Relaxed surfaces of BiInF8 (C2/c)

Miller indices refer to the conventional cell with roughly a = 7.9 Å, b = 7.7 Å, c = 22.4 Å, beta = 99.5°. A slab's termination, or an adsorbate's site, needn't be the most stable one. Unless it was free, the lattice is the bulk crystal's, which may come from another functional.

A (001) slab (4 Bi, 32 F and 4 In atoms), relaxed in r2SCAN+rVV10:
40
Lattice="5.5515 0 0 -0.1527 5.5494 0 0 0 35.2734" pbc="T T F"
F 2.667 1.012 7.389
F 0.027 4.869 7.389
Bi 1.507 0.043 8.64
F 2.467 3.973 8.724
F 0.421 1.609 9.151
F 2.771 0.685 10.227
F 0.279 4.657 10.215
F 3.831 3.067 11.689
F 1.07 2.373 11.986
In 2.834 1.334 12.214
In -0.022 4.112 12.204
F 4.602 0.307 12.45
F 1.679 5.152 12.723
F 2.901 1.943 14.21
F 5.211 3.596 14.196
F 5.241 1.202 15.408
F 2.918 4.304 15.475
Bi 4.083 2.75 15.785
F 2.919 1.79 17.049
F 5.315 3.674 17.012
F 5.442 0.878 18.225
F 2.893 4.543 18.261
Bi 4.125 5.467 19.489
F 5.29 3.913 19.798
F 3.12 1.466 19.865
F 5.46 0.725 21.063
F 2.997 4.621 21.077
F 0.978 3.065 22.551
F 3.759 2.36 22.824
In -0.024 1.333 23.059
In 2.678 4.105 23.069
F 1.739 0.295 23.287
F 4.378 5.15 23.584
F 0.038 1.983 25.047
F 2.378 3.56 25.059
F 2.388 1.059 26.122
F 0.19 4.244 26.55
Bi 1.303 2.624 26.634
F 0.142 1.656 27.884
F 2.63 3.348 27.884

A (001) slab (8 Bi, 64 F and 8 In atoms), relaxed in r2SCAN+rVV10 with the first 44 atoms held:
80
Lattice="5.5515 0 0 -0.1527 5.5494 0 0 0 57.4886" pbc="T T F"
F 2.978 1.697 16.936
F 5.235 3.735 16.874
F 5.383 0.971 18.338
F 2.973 4.482 18.399
Bi 4.166 5.467 19.59
F -0.06 4.053 19.807
F 3.023 1.325 19.989
F 5.392 0.832 21.168
F 3.223 4.461 21.19
F 1.092 3.076 22.679
F 1.867 0.328 23.191
In 0.09 1.348 23.177
F 3.875 2.391 23.191
In 2.783 4.128 23.204
F 4.483 5.178 23.702
F 0.411 1.797 25.191
F 2.274 3.865 25.213
F 2.832 1.51 26.392
F -0.06 4.053 26.574
Bi 1.39 2.767 26.791
F 0.438 1.547 27.982
F 2.414 3.859 28.043
F 3.205 1.476 29.445
F 5.181 3.788 29.507
Bi 4.229 2.568 30.698
F 0.128 1.282 30.915
F 2.787 3.825 31.097
F 3.345 1.47 32.276
F 5.208 3.538 32.297
F 1.136 0.157 33.786
In 2.836 1.207 34.284
F 1.744 2.944 34.298
In -0.022 3.987 34.312
F 3.752 5.008 34.298
F 4.527 2.259 34.81
F 2.396 0.874 36.299
F 0.227 4.504 36.321
F 2.596 4.01 37.5
F 0.128 1.282 37.681
Bi 1.3 5.418 37.898
F 2.646 0.853 39.089
F 0.236 4.364 39.151
F 0.384 1.6 40.614
F 2.641 3.638 40.553
F 2.571 1.061 7.262
F -0.052 4.896 7.262
Bi 1.437 0.059 8.509
F 2.416 4.001 8.557
F 0.341 1.604 9.061
F 2.704 0.697 10.095
F 0.239 4.63 10.078
F 3.773 3.075 11.556
F 1.014 2.378 11.904
In 2.782 1.34 12.084
In -0.077 4.121 12.073
F 4.561 0.326 12.283
F 1.63 5.154 12.59
F 2.895 1.9 14.091
F 5.095 3.669 14.069
F 5.291 1.266 15.277
F 2.781 4.229 15.429
Bi 4.048 2.744 15.667
Bi 1.571 2.592 41.822
F 2.838 1.106 42.059
F 0.328 4.069 42.212
F 0.524 1.666 43.42
F 2.724 3.435 43.397
F 3.989 0.182 44.899
F 1.058 5.009 45.206
In 0.144 1.214 45.415
In 2.837 3.995 45.405
F 4.605 2.957 45.585
F 1.846 2.26 45.932
F 5.38 0.705 47.411
F 2.915 4.638 47.394
F 5.278 3.731 48.427
F 3.203 1.334 48.931
Bi 4.182 5.276 48.979
F 0.119 0.439 50.227
F 3.048 4.274 50.226
